Relaxed structures from a DFT study of cyclo[CH(SiI)CHCHCHCH] adsorbed on Si-terminated tetragonal MoSi2(112)

They can include metastable forms and reference structures, such as a clean host or a free molecule. Learned potentials proposed many of the starting structures, and made any amorphous part.

A slab (C5H5IMo24Si61), relaxed in rev-vdW-DF2 with the first 48 atoms held:
96
Lattice="12.8556 0 0 -3.222 9.6417 0 0 0 25" pbc="T T F"
Si 3.178 3.18 6
Si 9.606 3.18 6
Si -0.039 6.394 6
Si 6.389 6.394 6
Si 3.172 9.608 6
Si 9.6 9.608 6
Si 5.609 2.397 6.673
Si 12.036 2.397 6.673
Si 2.392 5.611 6.673
Si 8.82 5.611 6.673
Si -0.825 8.825 6.673
Si 5.603 8.825 6.673
Mo 1.581 1.583 7.321
Mo 8.009 1.583 7.321
Mo 4.793 4.797 7.321
Mo 11.22 4.797 7.321
Mo 1.576 8.011 7.321
Mo 8.004 8.011 7.321
Si 3.982 0.769 7.968
Si 10.41 0.769 7.968
Si 0.765 3.983 7.968
Si 7.193 3.983 7.968
Si 3.977 7.197 7.968
Si 10.404 7.197 7.968
Si 3.196 3.199 8.641
Si 9.624 3.199 8.641
Si -0.02 6.413 8.641
Si 6.407 6.413 8.641
Si 3.191 9.627 8.641
Si 9.619 9.627 8.641
Mo 5.597 2.385 9.289
Mo 12.024 2.385 9.289
Mo 2.38 5.599 9.289
Mo 8.808 5.599 9.289
Mo -0.836 8.813 9.289
Mo 5.591 8.813 9.289
Si 1.57 1.571 9.937
Si 7.997 1.571 9.937
Si 4.781 4.785 9.937
Si 11.209 4.785 9.937
Si 1.564 7.999 9.937
Si 7.992 7.999 9.937
Si 4 0.787 10.609
Si 10.428 0.787 10.609
Si 0.784 4.001 10.609
Si 7.212 4.001 10.609
Si 3.995 7.215 10.609
Si 10.423 7.215 10.609
Mo 3.176 9.624 11.231
Mo 3.192 3.189 11.267
Mo 9.618 3.186 11.255
Mo -0.015 6.428 11.3
Mo 6.409 6.393 11.254
Mo 9.604 9.635 11.276
Si 5.627 8.793 11.829
Si 12.035 2.408 11.859
Si 2.402 5.615 11.877
Si 8.811 5.601 11.859
Si -0.827 8.828 11.9
Si 5.582 2.368 11.964
Si 8.027 1.622 12.572
Si 1.601 8.048 12.562
Si 1.565 1.606 12.726
Si 11.178 4.787 12.718
Si 4.805 4.761 12.801
Si 7.979 8.008 12.757
Mo 4.04 7.226 13.101
Mo 10.421 7.228 13.135
Mo 3.972 0.81 13.214
Mo 10.427 0.818 13.185
Mo 7.241 3.978 13.185
Mo 0.793 4.051 13.171
Si 3.163 3.245 13.867
Si 9.593 3.205 13.863
Si -0.207 6.307 13.935
Si 6.341 6.397 13.871
Si 9.57 9.635 13.87
Si 5.307 9.145 14.202
Si -0.839 2.553 14.341
Si 8.766 5.762 14.326
Si 2.493 5.756 14.447
Si 2.814 9.17 14.375
Si -0.961 9 14.462
Si 6.01 2.079 14.562
Si 4.171 1.221 15.739
C 0.293 6.897 15.752
C 1.81 6.84 15.979
C -0.218 8.308 16.131
C 2.256 8.337 16.058
H -0.231 6.102 16.314
C 1.024 9.115 16.587
H 3.118 8.445 16.737
H 2.058 6.338 16.93
H -0.994 8.274 16.91
I 2.618 2.546 17.241
H 1.044 9.219 17.684

A slab (C5H5IMo24Si61), relaxed in rev-vdW-DF2 with the first 48 atoms held:
96
Lattice="12.8556 0 0 -3.222 9.6417 0 0 0 25" pbc="T T F"
Si 3.178 3.18 6
Si 9.606 3.18 6
Si -0.039 6.394 6
Si 6.389 6.394 6
Si 3.172 9.608 6
Si 9.6 9.608 6
Si 5.609 2.397 6.673
Si 12.036 2.397 6.673
Si 2.392 5.611 6.673
Si 8.82 5.611 6.673
Si -0.825 8.825 6.673
Si 5.603 8.825 6.673
Mo 1.581 1.583 7.321
Mo 8.009 1.583 7.321
Mo 4.793 4.797 7.321
Mo 11.22 4.797 7.321
Mo 1.576 8.011 7.321
Mo 8.004 8.011 7.321
Si 3.982 0.769 7.968
Si 10.41 0.769 7.968
Si 0.765 3.983 7.968
Si 7.193 3.983 7.968
Si 3.977 7.197 7.968
Si 10.404 7.197 7.968
Si 3.196 3.199 8.641
Si 9.624 3.199 8.641
Si -0.02 6.413 8.641
Si 6.407 6.413 8.641
Si 3.191 9.627 8.641
Si 9.619 9.627 8.641
Mo 5.597 2.385 9.289
Mo 12.024 2.385 9.289
Mo 2.38 5.599 9.289
Mo 8.808 5.599 9.289
Mo -0.836 8.813 9.289
Mo 5.591 8.813 9.289
Si 1.57 1.571 9.937
Si 7.997 1.571 9.937
Si 4.781 4.785 9.937
Si 11.209 4.785 9.937
Si 1.564 7.999 9.937
Si 7.992 7.999 9.937
Si 4 0.787 10.609
Si 10.428 0.787 10.609
Si 0.784 4.001 10.609
Si 7.212 4.001 10.609
Si 3.995 7.215 10.609
Si 10.423 7.215 10.609
Mo 3.191 3.184 11.261
Mo 9.612 3.207 11.255
Mo -0.025 6.405 11.262
Mo 6.411 6.415 11.298
Mo 3.188 9.616 11.277
Mo 9.626 9.612 11.271
Si 5.604 2.395 11.85
Si 11.982 2.458 11.834
Si 2.388 5.606 11.862
Si 8.833 5.598 11.898
Si 5.602 8.82 11.88
Si -0.866 8.798 11.993
Si 8.021 8.013 12.537
Si 1.697 1.556 12.609
Si 8.007 1.573 12.712
Si 4.784 4.752 12.696
Si 1.606 8.02 12.664
Si 11.221 4.768 12.787
Mo 10.4 0.807 13.094
Mo 7.223 3.999 13.135
Mo 4.045 0.787 13.187
Mo 0.817 4.013 13.156
Mo 4.039 7.226 13.189
Mo 10.41 7.201 13.211
Si -0.001 6.342 13.845
Si 3.218 3.119 13.878
Si 9.647 3.119 13.888
Si 6.293 6.213 13.945
Si 3.217 9.563 13.889
Si -0.274 1.84 14.075
Si 5.817 2.322 14.305
Si 2.596 5.51 14.327
Si 9.051 9.129 14.385
Si 8.993 5.447 14.467
Si 5.768 8.894 14.465
Si -0.451 8.659 14.604
Si -2.056 7.329 15.721
C 6.88 6.685 15.774
C 6.791 8.195 16.027
C 8.297 6.19 16.149
C 8.276 8.656 16.105
H 6.093 6.13 16.318
C 9.082 7.445 16.625
H 8.387 9.538 16.756
H 8.275 5.407 16.92
H 6.271 8.423 16.973
I -0.924 5.476 17.07
H 9.199 7.447 17.72

A slab (C5H5IMo24Si61), relaxed in rev-vdW-DF2 with the first 48 atoms held:
96
Lattice="12.8556 0 0 -3.222 9.6417 0 0 0 25" pbc="T T F"
Si 3.178 3.18 6
Si 9.606 3.18 6
Si -0.039 6.394 6
Si 6.389 6.394 6
Si 3.172 9.608 6
Si 9.6 9.608 6
Si 5.609 2.397 6.673
Si 12.036 2.397 6.673
Si 2.392 5.611 6.673
Si 8.82 5.611 6.673
Si -0.825 8.825 6.673
Si 5.603 8.825 6.673
Mo 1.581 1.583 7.321
Mo 8.009 1.583 7.321
Mo 4.793 4.797 7.321
Mo 11.22 4.797 7.321
Mo 1.576 8.011 7.321
Mo 8.004 8.011 7.321
Si 3.982 0.769 7.968
Si 10.41 0.769 7.968
Si 0.765 3.983 7.968
Si 7.193 3.983 7.968
Si 3.977 7.197 7.968
Si 10.404 7.197 7.968
Si 3.196 3.199 8.641
Si 9.624 3.199 8.641
Si -0.02 6.413 8.641
Si 6.407 6.413 8.641
Si 3.191 9.627 8.641
Si 9.619 9.627 8.641
Mo 5.597 2.385 9.289
Mo 12.024 2.385 9.289
Mo 2.38 5.599 9.289
Mo 8.808 5.599 9.289
Mo -0.836 8.813 9.289
Mo 5.591 8.813 9.289
Si 1.57 1.571 9.937
Si 7.997 1.571 9.937
Si 4.781 4.785 9.937
Si 11.209 4.785 9.937
Si 1.564 7.999 9.937
Si 7.992 7.999 9.937
Si 4 0.787 10.609
Si 10.428 0.787 10.609
Si 0.784 4.001 10.609
Si 7.212 4.001 10.609
Si 3.995 7.215 10.609
Si 10.423 7.215 10.609
Mo 3.181 3.187 11.248
Mo 9.618 3.189 11.249
Mo -0.025 6.408 11.264
Mo 6.401 6.4 11.252
Mo 3.178 9.62 11.253
Mo 9.615 9.629 11.27
Si 5.635 2.357 11.826
Si 8.817 5.626 11.835
Si 5.612 8.831 11.849
Si 12.03 2.409 11.909
Si 2.384 5.595 11.875
Si -0.823 8.841 11.852
Si 1.593 1.607 12.673
Si 4.78 4.846 12.661
Si 11.212 4.778 12.715
Si 1.612 8 12.73
Si 7.981 1.578 12.793
Si 7.993 7.997 12.773
Mo 4.016 0.806 13.186
Mo 10.435 0.796 13.152
Mo 7.233 4.036 13.153
Mo 0.793 4.058 13.193
Mo -2.401 7.232 13.164
Mo 4.021 7.223 13.152
Si 9.639 3.142 13.839
Si 0.019 6.37 13.841
Si 9.655 9.547 13.839
Si 6.407 6.407 13.861
Si 3.148 9.627 13.877
Si 5.323 2.835 14.182
Si 2.898 2.946 14.329
Si 9.017 5.513 14.297
Si -0.569 8.686 14.324
Si 5.602 8.897 14.317
Si -0.639 2.101 14.486
Si 2.679 5.499 14.453
Si 0.167 3.899 15.647
C 2.752 2.85 16.305
C 2.612 5.218 16.427
H 2.496 1.837 16.642
C 1.751 3.951 16.693
C 4.056 3.417 16.808
C 3.975 4.766 16.866
H 2.243 6.144 16.894
H 4.928 2.817 17.071
I -1.534 5.103 17.064
H 4.788 5.449 17.118
H 1.496 3.893 17.768

A slab (C5H5IMo24Si61), relaxed in rev-vdW-DF2 with the first 48 atoms held:
96
Lattice="12.8556 0 0 -3.222 9.6417 0 0 0 25" pbc="T T F"
Si 3.178 3.18 6
Si 9.606 3.18 6
Si -0.039 6.394 6
Si 6.389 6.394 6
Si 3.172 9.608 6
Si 9.6 9.608 6
Si 5.609 2.397 6.673
Si 12.036 2.397 6.673
Si 2.392 5.611 6.673
Si 8.82 5.611 6.673
Si -0.825 8.825 6.673
Si 5.603 8.825 6.673
Mo 1.581 1.583 7.321
Mo 8.009 1.583 7.321
Mo 4.793 4.797 7.321
Mo 11.22 4.797 7.321
Mo 1.576 8.011 7.321
Mo 8.004 8.011 7.321
Si 3.982 0.769 7.968
Si 10.41 0.769 7.968
Si 0.765 3.983 7.968
Si 7.193 3.983 7.968
Si 3.977 7.197 7.968
Si 10.404 7.197 7.968
Si 3.196 3.199 8.641
Si 9.624 3.199 8.641
Si -0.02 6.413 8.641
Si 6.407 6.413 8.641
Si 3.191 9.627 8.641
Si 9.619 9.627 8.641
Mo 5.597 2.385 9.289
Mo 12.024 2.385 9.289
Mo 2.38 5.599 9.289
Mo 8.808 5.599 9.289
Mo -0.836 8.813 9.289
Mo 5.591 8.813 9.289
Si 1.57 1.571 9.937
Si 7.997 1.571 9.937
Si 4.781 4.785 9.937
Si 11.209 4.785 9.937
Si 1.564 7.999 9.937
Si 7.992 7.999 9.937
Si 4 0.787 10.609
Si 10.428 0.787 10.609
Si 0.784 4.001 10.609
Si 7.212 4.001 10.609
Si 3.995 7.215 10.609
Si 10.423 7.215 10.609
Mo 9.616 3.189 11.239
Mo 3.194 3.194 11.283
Mo -0.014 6.389 11.319
Mo 6.4 6.39 11.262
Mo 3.182 9.617 11.266
Mo 9.603 9.635 11.265
Si -0.8 8.824 11.849
Si 5.612 8.821 11.839
Si 5.61 2.408 11.859
Si 12.024 2.399 11.868
Si 2.37 5.64 11.864
Si 8.811 5.617 11.886
Si 8.007 1.542 12.68
Si 1.555 1.589 12.67
Si 4.858 4.784 12.654
Si 11.239 4.799 12.676
Si 8.011 7.967 12.747
Si 1.614 8.009 12.776
Mo -2.424 7.255 13.14
Mo 4.024 0.814 13.172
Mo 10.435 0.801 13.154
Mo 0.804 3.979 13.214
Mo 7.256 4.012 13.196
Mo 4.046 7.233 13.152
Si 9.591 3.077 13.786
Si 3.177 3.058 13.894
Si 6.462 6.326 13.893
Si -0.095 6.659 13.916
Si 3.229 9.539 13.882
Si 9.555 9.624 13.86
Si 5.916 2.234 14.32
Si 2.892 5.349 14.299
Si 5.873 8.671 14.297
Si -0.969 9.089 14.314
Si -0.786 2.388 14.494
Si 9.534 5.331 14.558
Si 0.196 4.929 15.401
C 11.585 2.804 16.375
C 10.117 4.809 16.397
C -1.241 4.353 16.538
C 10.171 2.459 16.702
C 9.38 3.555 16.743
H 9.821 1.433 16.825
H 8.299 3.534 16.898
H -0.521 2.305 17.013
I 2.078 5.473 17.121
H 9.897 5.663 17.056
H -0.936 4.599 17.57

A slab (C5H5IMo24Si61), relaxed in rev-vdW-DF2 with the first 48 atoms held:
96
Lattice="12.8556 0 0 -3.222 9.6417 0 0 0 25" pbc="T T F"
Si 3.178 3.18 6
Si 9.606 3.18 6
Si -0.039 6.394 6
Si 6.389 6.394 6
Si 3.172 9.608 6
Si 9.6 9.608 6
Si 5.609 2.397 6.673
Si 12.036 2.397 6.673
Si 2.392 5.611 6.673
Si 8.82 5.611 6.673
Si -0.825 8.825 6.673
Si 5.603 8.825 6.673
Mo 1.581 1.583 7.321
Mo 8.009 1.583 7.321
Mo 4.793 4.797 7.321
Mo 11.22 4.797 7.321
Mo 1.576 8.011 7.321
Mo 8.004 8.011 7.321
Si 3.982 0.769 7.968
Si 10.41 0.769 7.968
Si 0.765 3.983 7.968
Si 7.193 3.983 7.968
Si 3.977 7.197 7.968
Si 10.404 7.197 7.968
Si 3.196 3.199 8.641
Si 9.624 3.199 8.641
Si -0.02 6.413 8.641
Si 6.407 6.413 8.641
Si 3.191 9.627 8.641
Si 9.619 9.627 8.641
Mo 5.597 2.385 9.289
Mo 12.024 2.385 9.289
Mo 2.38 5.599 9.289
Mo 8.808 5.599 9.289
Mo -0.836 8.813 9.289
Mo 5.591 8.813 9.289
Si 1.57 1.571 9.937
Si 7.997 1.571 9.937
Si 4.781 4.785 9.937
Si 11.209 4.785 9.937
Si 1.564 7.999 9.937
Si 7.992 7.999 9.937
Si 4 0.787 10.609
Si 10.428 0.787 10.609
Si 0.784 4.001 10.609
Si 7.212 4.001 10.609
Si 3.995 7.215 10.609
Si 10.423 7.215 10.609
Mo 6.385 6.399 11.242
Mo 3.192 3.185 11.267
Mo 9.63 3.203 11.319
Mo -0.026 6.411 11.261
Mo 3.182 9.621 11.28
Mo 9.613 9.613 11.288
Si 2.39 5.614 11.845
Si 8.835 5.592 11.84
Si -0.833 8.836 11.85
Si 5.627 2.385 11.855
Si 12.011 2.405 11.907
Si 5.599 8.822 11.903
Si 1.593 1.595 12.674
Si 8.007 1.573 12.742
Si 4.775 4.793 12.693
Si 11.241 4.819 12.652
Si 1.559 7.997 12.694
Si 7.965 7.997 12.67
Mo 0.812 4.024 13.149
Mo 4.003 0.817 13.188
Mo 10.469 0.772 13.176
Mo 7.245 4.026 13.184
Mo -2.41 7.241 13.154
Mo 3.992 7.227 13.17
Si 6.29 6.435 13.822
Si 6.297 0.008 13.865
Si 3.13 3.204 13.87
Si -0.059 6.346 13.863
Si 9.637 9.583 13.886
Si 9.555 3.094 13.973
Si 5.483 2.693 14.327
Si 2.392 5.707 14.322
Si 8.587 6.019 14.286
Si -0.628 8.726 14.328
Si -0.492 2.251 14.441
Si 5.284 9.1 14.477
Si 10.435 0.038 15.59
C 10.336 3.572 15.758
H 10.605 4.639 15.78
C 11.501 2.618 16.13
C 9.224 3.163 16.671
H -0.652 3.128 16.813
H 8.297 3.73 16.766
C 10.812 1.434 16.863
I 8.006 7.563 16.917
C 9.486 1.993 17.285
H 11.416 1.019 17.684
H 8.813 1.472 17.967
